Crystal record: BaRuSb (P4/nmm)

BaRuSb was modelled from BaRuP (P4/nmm; itself a constructed crystal) by replacing P by Sb.

r2SCAN: meta-GGA DFT (our DFT code), gave the structure
PBEsol: plane-wave DFT (our DFT code), relaxed for itself
MACE-MPA-0: machine-learned potential, relaxed for itself
r2SCAN+D3(BJ): meta-GGA DFT (our DFT code), relaxed for itself

Computing times, on virtual CPUs of a shared AMD EPYC server
Method | k-points | One run
r2SCAN (our DFT code) | 9×9×4 | 56 s on 1 CPU
r2SCAN (VASP) | 9×9×4 | not given
PBEsol (our DFT code) | 9×9×4 | 37 s on 1 CPU
r2SCAN+D3(BJ) (our DFT code) | 9×9×4 | 36 s on 1 CPU
mBEEF (VASP) | 9×9×4 | not given
MACE-MPA-0 | n/a | under 1 s on 1 CPU
PBEsol+DMFT (w2dynamics) | 8×8×4 | not given
One run is the wall time to compute the 6-atom cell from scratch, at fixed geometry with those k-points, plus any analysis of its bands, orbitals and charges, which differs between methods. DMFT's k-points and times are for primitive cells, which can have fewer atoms, and one run covers its bands and all the iterations of its loop.

The cell's proportions changed by 36% as it relaxed. The density of states is a broadened average over interpolated bands, and can be 20% or more from the value at the Fermi level itself.

The crystal is tetragonal (P4/nmm). Its primitive cell in JSON:
{"lattice_angstrom": [[4.5611, 0.0, 0.0], [0.0, 4.5611, 0.0], [0.0, 0.0, 8.2494]], "species": ["Sb", "Sb", "Ru", "Ru", "Ba", "Ba"], "fractional": [[0.5, 0.0, 0.8378], [0.0, 0.5, 0.1622], [0.0, 0.0, 0.0], [0.5, 0.5, 0.0], [0.5, 0.0, 0.3109], [0.0, 0.5, 0.6891]]}

Property | r2SCAN | PBEsol | MACE-MPA-0 | r2SCAN+D3(BJ)
Formation energy (eV/atom) | −0.562 | −0.479 | −0.468 | −0.557
Volume per atom (Å³) | 28.60 | 27.06 | 28.51 | 27.39
Bulk modulus (GPa) | n/a | 39 | 33 | n/a
Density of states at E_F (states/eV per atom) | 0.74 | 0.79 | n/a | 0.77
Shear modulus (GPa) | n/a | 25 | 24 | n/a
Debye temperature from elasticity (K) | n/a | 202 | 201 | n/a
Highest phonon at Γ (cm⁻¹) | 211 | 218 | 195 | n/a

It has no band gap in r2SCAN. The hybrid HSE06 in our DFT code has no result, as it relaxes the crystal to another structure. Dynamical mean-field theory (PBEsol+DMFT in w2dynamics; U = 4.7 eV and J = 0.62 eV on Ru d; a static U of 2 eV on Sb p) describes the paramagnet at 600 K. Such results depend on U and J, and some true Mott insulators stay metals. The paramagnet is a Fermi liquid. It has a mass enhancement of 1.1 and no large unscreened d moment.

At 0 K, r2SCAN finds no imaginary vibration at the zone centre.